Relaxed structures from a DFT study of one CO2 molecule in amorphous SiBCN with 8% H (modelled as Si28B24N54C8H10)

They can include metastable forms, forms that only their symmetry keeps from distorting, and reference structures, such as a clean host or a free molecule. Many lattices were held, and may come from another functional. Learned potentials proposed many of the starting structures, and made any amorphous part.

A cell of the film with one added CO2 (24 B, 9 C, 10 H, 54 N, 2 O and 28 Si atoms), relaxed in r2SCAN+rVV10:
127
Lattice="10.9703 0.2068 0.0665 0.2069 11.0566 -0.1775 0.0675 -0.1808 11.4606" pbc="T T T"
Si 3.738 2.145 0.033
B 9.99 6.78 -0.021
H 2.226 0.421 0.122
B 4.808 7.308 0.119
Si 7.474 7.027 0.253
H 7.721 10.583 0.471
N 8.964 4.259 0.577
N 1.974 6.039 0.64
N 6.867 2.064 0.835
Si 3.36 5.002 0.846
N 4.838 5.974 0.892
B 10.235 4.781 1.123
N 10.47 6.226 1.26
Si 7.919 3.243 1.385
N 0.106 3.495 1.535
B 0.883 6.043 1.625
N 4.132 2.099 1.71
B 6.081 5.566 1.651
B 1.414 3.309 2.036
C 7.251 6.52 1.978
Si 5.74 2.321 2.092
N 6.364 4.064 2.173
N 2.774 4.204 2.281
N 8.899 2.521 2.623
H 1.518 1.24 2.745
N 1.866 2.183 2.681
B 10.101 3.365 2.701
B 3.259 2.724 2.829
H 4.318 9.833 2.821
N 1.19 5.812 3.061
H 6.665 4.316 3.157
B 2.59 5.39 3.233
N 4.488 10.671 3.377
C 6.216 1.431 3.642
B 5.939 10.999 3.589
N 10.207 4.31 3.739
Si 7.245 6.72 3.828
Si 8.068 1.715 3.944
B 0.509 4.866 3.949
N 5.545 7.373 4.042
N 3.747 2.983 4.245
N 3.536 5.656 4.312
N 6.643 10.026 4.4
N 8.64 0.182 4.493
N 7.332 5.083 4.5
B 4.721 6.365 4.734
Si 8.894 4.394 4.818
B 3.982 10.593 4.75
Si 4.941 2.033 4.947
H 9.533 0.287 4.978
Si 5.525 8.791 4.992
B 7.924 10.389 5.042
N 1.296 4.322 5.082
N 8.285 2.82 5.252
Si 3.009 4.199 5.269
N 8.187 7.325 5.299
N 3.791 9.283 5.34
H 8.396 8.311 5.428
N 4.024 0.723 5.75
N 9.847 5.366 5.923
Si 6.463 4.752 5.997
O 1.075 7.477 5.979
C 0.814 8.612 5.975
O 0.555 9.756 5.978
N 5.307 6.023 6.067
C 5.831 3.007 6.199
B 7.291 2.449 6.294
Si 0.203 4.245 6.397
N 8.258 9.949 6.388
H 9.121 10.365 6.735
Si 8.799 6.4 6.762
C 5.77 8.578 6.798
N 10.423 2.995 7.003
N 3.322 4.116 6.996
B 3.681 0.728 7.133
B 5.651 7.048 7.069
Si 3.976 9.083 7.082
C 7.688 4.934 7.43
N 7.858 1.928 7.489
Si 4.684 3.182 7.641
Si 7.044 9.615 7.599
Si 8.849 3.332 7.73
H 0.591 0.951 7.751
N 3.388 10.646 7.758
C 0.95 4.695 8.038
N 4.043 1.675 8.139
B 2.509 4.769 8.06
N 9.646 7.13 8.143
N 3.445 7.917 8.235
N 6.296 0.122 8.3
N 5.551 6.533 8.442
Si 0.158 2.921 8.529
B 7.21 1.242 8.554
B 4.134 6.639 8.637
N 0.902 1.319 8.659
Si 6.577 5.236 8.939
Si 10.988 6.293 8.961
N 7.557 8.875 9.086
Si 4.801 0.354 9.155
C 5.429 3.79 9.229
N 9.546 3.409 9.3
C 3.262 5.472 9.305
Si 2.016 0.226 9.372
Si 9.092 8.252 9.447
N 10.402 9.412 9.449
H 10.187 10.401 9.542
B 0.783 8.772 9.607
N 1.011 7.317 9.703
Si 3.49 8.836 9.748
N 1.925 9.667 9.75
N 4.868 9.854 9.814
N 7.288 1.792 9.891
B 6.032 2.513 9.892
B 4.098 4.283 9.905
Si 8.996 4.574 10.417
N 7.519 5.491 10.355
N 10.342 5.63 10.381
Si 6.402 9.265 10.406
Si 2.314 6.537 10.537
N 5.179 1.452 10.554
N 2.558 0.932 10.877
N 3.622 7.641 10.967
B 6.709 0.992 11.126
N 3.561 3.622 11.092
N 9.047 7.619 11.143
N 6.132 7.797 11.286
N 7.051 10.593 11.258

A cell of the film with one added CO2 (24 B, 9 C, 10 H, 54 N, 2 O and 28 Si atoms), relaxed in r2SCAN+rVV10:
127
Lattice="10.9703 0.2068 0.0665 0.2069 11.0566 -0.1775 0.0675 -0.1808 11.4606" pbc="T T T"
Si 3.738 2.145 0.03
B 9.993 6.788 -0.021
H 2.232 0.415 0.099
B 4.808 7.315 0.111
Si 7.474 7.034 0.249
H 7.706 10.57 0.472
N 8.967 4.266 0.577
N 1.979 6.043 0.639
N 6.882 2.059 0.842
Si 3.363 5.005 0.842
N 4.839 5.979 0.885
B 10.238 4.789 1.122
N 10.474 6.235 1.261
Si 7.925 3.248 1.385
N 0.109 3.501 1.535
B 6.082 5.571 1.644
B 0.888 6.049 1.621
N 4.137 2.099 1.706
B 1.417 3.308 2.032
C 7.251 6.523 1.973
Si 5.745 2.322 2.09
N 6.365 4.066 2.166
N 2.779 4.203 2.278
N 8.905 2.526 2.624
H 1.526 1.233 2.731
N 1.869 2.18 2.674
B 10.106 3.369 2.701
B 3.263 2.72 2.826
H 4.305 9.856 2.789
N 1.196 5.811 3.061
H 6.665 4.319 3.151
B 2.594 5.384 3.23
O 1.308 8.959 3.277
N 4.494 10.681 3.359
C 6.221 1.433 3.639
B 5.944 11 3.577
N 10.211 4.311 3.74
Si 7.244 6.72 3.824
Si 8.07 1.72 3.941
B 0.514 4.864 3.95
N 5.544 7.368 4.037
N 3.749 2.977 4.245
N 3.535 5.653 4.314
C 1.081 8.502 4.33
N 6.645 10.024 4.388
N 8.641 0.185 4.494
N 7.331 5.082 4.497
B 4.723 6.363 4.731
B 3.984 10.591 4.729
Si 8.896 4.398 4.818
Si 4.945 2.026 4.946
H 9.522 0.309 4.995
Si 5.522 8.791 4.981
B 7.922 10.387 5.036
N 1.301 4.326 5.084
N 8.289 2.822 5.25
Si 3.013 4.191 5.271
N 8.183 7.326 5.293
N 3.784 9.278 5.305
O 0.821 8.08 5.39
H 8.428 8.305 5.403
N 4.032 0.712 5.743
N 9.852 5.375 5.92
Si 6.462 4.752 5.997
N 5.306 6.024 6.065
C 5.834 3 6.201
B 7.297 2.449 6.295
Si 0.206 4.253 6.398
N 8.25 9.945 6.381
H 9.116 10.345 6.739
Si 8.804 6.41 6.757
C 5.745 8.59 6.791
N 10.426 3.003 7.002
N 3.321 4.092 7.001
B 3.667 0.699 7.125
B 5.642 7.057 7.065
Si 3.925 9.081 7.053
C 7.69 4.94 7.424
N 7.869 1.935 7.49
Si 4.685 3.158 7.644
Si 7.035 9.611 7.591
H 0.604 0.982 7.743
Si 8.852 3.345 7.729
N 3.294 10.63 7.699
C 0.953 4.705 8.036
N 4.052 1.636 8.142
B 2.512 4.763 8.062
N 9.645 7.129 8.145
N 3.431 7.911 8.223
N 6.324 0.125 8.315
N 5.548 6.54 8.438
Si 0.159 2.931 8.531
B 7.232 1.249 8.559
B 4.13 6.641 8.631
N 0.905 1.334 8.659
Si 6.576 5.242 8.932
Si 10.989 6.301 8.96
N 7.553 8.865 9.074
Si 4.843 0.374 9.177
C 5.431 3.789 9.223
Si 2.022 0.221 9.346
N 9.548 3.421 9.298
C 3.263 5.47 9.303
Si 9.092 8.255 9.441
N 10.398 9.417 9.45
B 0.781 8.777 9.603
H 10.182 10.404 9.564
N 1.009 7.321 9.705
Si 3.481 8.839 9.731
N 1.922 9.671 9.752
N 4.864 9.862 9.784
N 7.303 1.802 9.896
B 6.047 2.524 9.897
B 4.1 4.283 9.903
Si 8.996 4.584 10.417
N 7.517 5.495 10.351
N 10.345 5.635 10.382
Si 6.401 9.266 10.389
Si 2.315 6.542 10.534
N 5.195 1.466 10.562
N 2.575 0.926 10.857
N 3.626 7.646 10.953
B 6.727 0.995 11.129
N 3.563 3.623 11.09
N 9.046 7.623 11.14
N 7.054 10.592 11.244
N 6.131 7.805 11.28

A cell of the film with one added CO2 (24 B, 9 C, 10 H, 54 N, 2 O and 28 Si atoms), relaxed in r2SCAN+rVV10:
127
Lattice="10.9703 0.2068 0.0665 0.2069 11.0566 -0.1775 0.0675 -0.1808 11.4606" pbc="T T T"
Si 3.735 2.144 0.037
B 9.993 6.78 -0.016
H 2.311 0.361 0.097
B 4.809 7.311 0.11
Si 7.474 7.031 0.253
H 7.659 10.557 0.512
N 8.969 4.258 0.581
N 1.979 6.045 0.644
C 10.468 0.6 0.837
Si 3.362 5.004 0.845
N 6.887 2.046 0.854
N 4.841 5.975 0.884
B 10.24 4.779 1.126
N 10.475 6.224 1.264
Si 7.926 3.242 1.389
N 0.112 3.488 1.542
O 0.293 10.967 1.481
B 6.084 5.567 1.646
B 0.888 6.046 1.629
N 4.137 2.101 1.711
B 1.423 3.31 2.046
C 7.25 6.521 1.977
Si 5.746 2.318 2.096
N 6.369 4.062 2.168
N 2.783 4.208 2.284
N 8.91 2.519 2.629
H 1.531 1.242 2.747
N 1.876 2.187 2.693
B 10.108 3.369 2.712
B 3.268 2.727 2.834
H 4.311 9.848 2.796
N 1.196 5.81 3.065
H 6.667 4.315 3.153
B 2.595 5.389 3.238
N 4.488 10.681 3.357
C 6.219 1.43 3.646
B 5.937 10.997 3.579
N 10.21 4.315 3.745
Si 7.242 6.715 3.831
Si 8.069 1.714 3.947
B 0.514 4.87 3.955
N 5.544 7.362 4.041
N 3.755 2.981 4.251
N 3.535 5.651 4.323
N 6.638 10.017 4.385
N 8.634 0.17 4.471
N 7.329 5.076 4.503
B 4.722 6.359 4.737
B 3.977 10.587 4.729
Si 8.895 4.394 4.824
H 9.542 0.255 4.928
Si 4.944 2.022 4.952
Si 5.516 8.786 4.984
B 7.917 10.38 5.027
N 1.3 4.327 5.09
N 8.289 2.815 5.255
Si 3.013 4.189 5.277
N 8.178 7.319 5.304
N 3.785 9.274 5.303
H 8.43 8.298 5.41
N 4.026 0.709 5.745
N 9.85 5.37 5.928
Si 6.459 4.746 6.003
N 5.305 6.02 6.072
C 5.835 2.993 6.209
B 7.298 2.443 6.302
Si 0.205 4.246 6.403
N 8.246 9.95 6.375
H 9.101 10.375 6.731
Si 8.798 6.401 6.763
C 5.743 8.588 6.794
N 10.426 2.997 7.006
N 3.32 4.083 7.008
Si 3.921 9.08 7.049
B 3.662 0.69 7.127
B 5.641 7.055 7.07
C 7.687 4.934 7.43
N 7.872 1.93 7.496
Si 7.035 9.609 7.59
H 0.643 0.998 7.728
Si 4.684 3.149 7.65
Si 8.853 3.34 7.733
N 3.276 10.623 7.692
C 0.952 4.7 8.04
N 4.056 1.623 8.147
B 2.511 4.756 8.067
N 9.646 7.12 8.145
N 3.427 7.907 8.22
N 6.332 0.12 8.328
N 5.547 6.538 8.444
Si 0.159 2.927 8.536
B 7.237 1.248 8.569
B 4.128 6.638 8.633
N 0.922 1.341 8.656
Si 6.573 5.238 8.938
Si 10.988 6.292 8.965
N 7.553 8.858 9.072
Si 4.852 0.375 9.187
C 5.427 3.786 9.229
Si 2.025 0.216 9.345
N 9.548 3.419 9.301
C 3.262 5.467 9.307
Si 9.092 8.246 9.441
N 10.399 9.406 9.441
H 10.181 10.395 9.52
B 0.78 8.769 9.6
N 1.008 7.315 9.708
Si 3.479 8.835 9.728
N 1.918 9.667 9.757
N 4.862 9.859 9.78
N 7.3 1.804 9.904
B 6.044 2.523 9.904
B 4.095 4.28 9.907
Si 8.995 4.577 10.421
N 7.517 5.491 10.356
N 10.343 5.629 10.386
Si 6.401 9.26 10.386
Si 2.315 6.538 10.538
N 5.193 1.466 10.571
N 2.573 0.912 10.869
N 3.627 7.644 10.953
B 6.734 0.992 11.136
N 3.553 3.619 11.093
N 9.049 7.619 11.143
N 7.05 10.586 11.244
N 6.132 7.802 11.281
O 9.951 0.879 11.397

A cell of the film with one added CO2 (24 B, 9 C, 10 H, 54 N, 2 O and 28 Si atoms), relaxed in r2SCAN+rVV10:
127
Lattice="10.9703 0.2068 0.0665 0.2069 11.0566 -0.1775 0.0675 -0.1808 11.4606" pbc="T T T"
Si 3.74 2.145 0.034
B 9.994 6.781 -0.015
H 2.278 0.385 0.096
B 4.808 7.312 0.112
Si 7.473 7.032 0.253
H 7.728 10.577 0.444
N 8.968 4.26 0.577
N 1.977 6.04 0.641
N 6.881 2.058 0.846
Si 3.36 5.003 0.844
N 4.838 5.976 0.886
O 9.899 10.837 1.037
B 10.239 4.782 1.125
C 10.702 10.006 1.208
N 10.474 6.226 1.263
O 0.571 9.005 1.329
Si 7.924 3.246 1.389
N 0.108 3.496 1.542
B 6.08 5.569 1.648
B 0.888 6.054 1.629
N 4.136 2.099 1.71
B 1.416 3.31 2.039
C 7.251 6.523 1.977
Si 5.745 2.322 2.094
N 6.363 4.067 2.169
N 2.778 4.204 2.282
N 8.897 2.542 2.638
N 1.87 2.183 2.683
B 10.104 3.376 2.71
H 1.527 1.238 2.75
B 3.264 2.724 2.831
H 4.325 9.84 2.802
N 1.198 5.816 3.064
H 6.664 4.318 3.154
B 2.595 5.39 3.235
N 4.498 10.677 3.36
C 6.222 1.434 3.645
B 5.947 10.999 3.581
N 10.214 4.319 3.747
Si 7.243 6.718 3.829
Si 8.069 1.725 3.948
B 0.517 4.875 3.953
N 5.547 7.367 4.041
N 3.751 2.978 4.249
N 3.539 5.651 4.318
N 6.649 10.022 4.39
N 8.644 0.19 4.501
N 7.331 5.081 4.502
B 4.724 6.363 4.735
B 3.986 10.588 4.731
Si 8.897 4.4 4.822
H 9.52 0.318 5.01
Si 4.946 2.026 4.95
Si 5.525 8.79 4.985
B 7.924 10.389 5.04
N 1.303 4.332 5.089
N 8.29 2.824 5.26
Si 3.015 4.192 5.274
N 8.182 7.324 5.301
N 3.791 9.277 5.308
H 8.426 8.304 5.411
N 4.031 0.712 5.745
N 9.852 5.374 5.93
Si 6.462 4.751 6.002
N 5.306 6.024 6.07
C 5.834 2.999 6.207
B 7.297 2.449 6.302
Si 0.207 4.25 6.401
N 8.252 9.947 6.386
H 9.108 10.365 6.745
Si 8.8 6.407 6.763
C 5.75 8.588 6.796
N 10.429 2.998 7.005
N 3.322 4.091 7.006
B 3.668 0.698 7.126
B 5.643 7.056 7.069
Si 3.93 9.081 7.052
C 7.689 4.938 7.43
N 7.87 1.932 7.495
Si 4.685 3.157 7.649
Si 7.036 9.611 7.596
H 0.618 0.988 7.742
Si 8.854 3.341 7.729
N 3.295 10.629 7.7
C 0.953 4.703 8.04
N 4.052 1.635 8.145
B 2.513 4.761 8.066
N 9.649 7.132 8.146
N 3.431 7.91 8.221
N 6.324 0.124 8.32
N 5.548 6.539 8.443
Si 0.16 2.93 8.535
B 7.233 1.248 8.565
B 4.13 6.639 8.633
N 0.909 1.335 8.663
Si 6.575 5.241 8.937
Si 10.99 6.298 8.964
N 7.555 8.866 9.08
Si 4.843 0.373 9.181
C 5.431 3.788 9.229
Si 2.027 0.22 9.347
N 9.548 3.42 9.3
C 3.263 5.47 9.307
Si 9.092 8.252 9.446
N 10.401 9.415 9.467
B 0.786 8.773 9.601
H 10.186 10.405 9.551
N 1.012 7.318 9.703
Si 3.483 8.836 9.73
N 1.923 9.669 9.751
N 4.863 9.86 9.785
N 7.303 1.801 9.901
B 6.048 2.523 9.901
B 4.099 4.282 9.907
Si 8.996 4.58 10.419
N 7.519 5.498 10.354
N 10.342 5.635 10.383
Si 6.398 9.266 10.394
Si 2.315 6.541 10.54
N 5.195 1.465 10.566
N 2.578 0.918 10.862
N 3.627 7.646 10.954
B 6.722 0.994 11.134
N 3.56 3.62 11.092
N 9.052 7.627 11.15
N 6.131 7.802 11.281
N 7.042 10.592 11.25
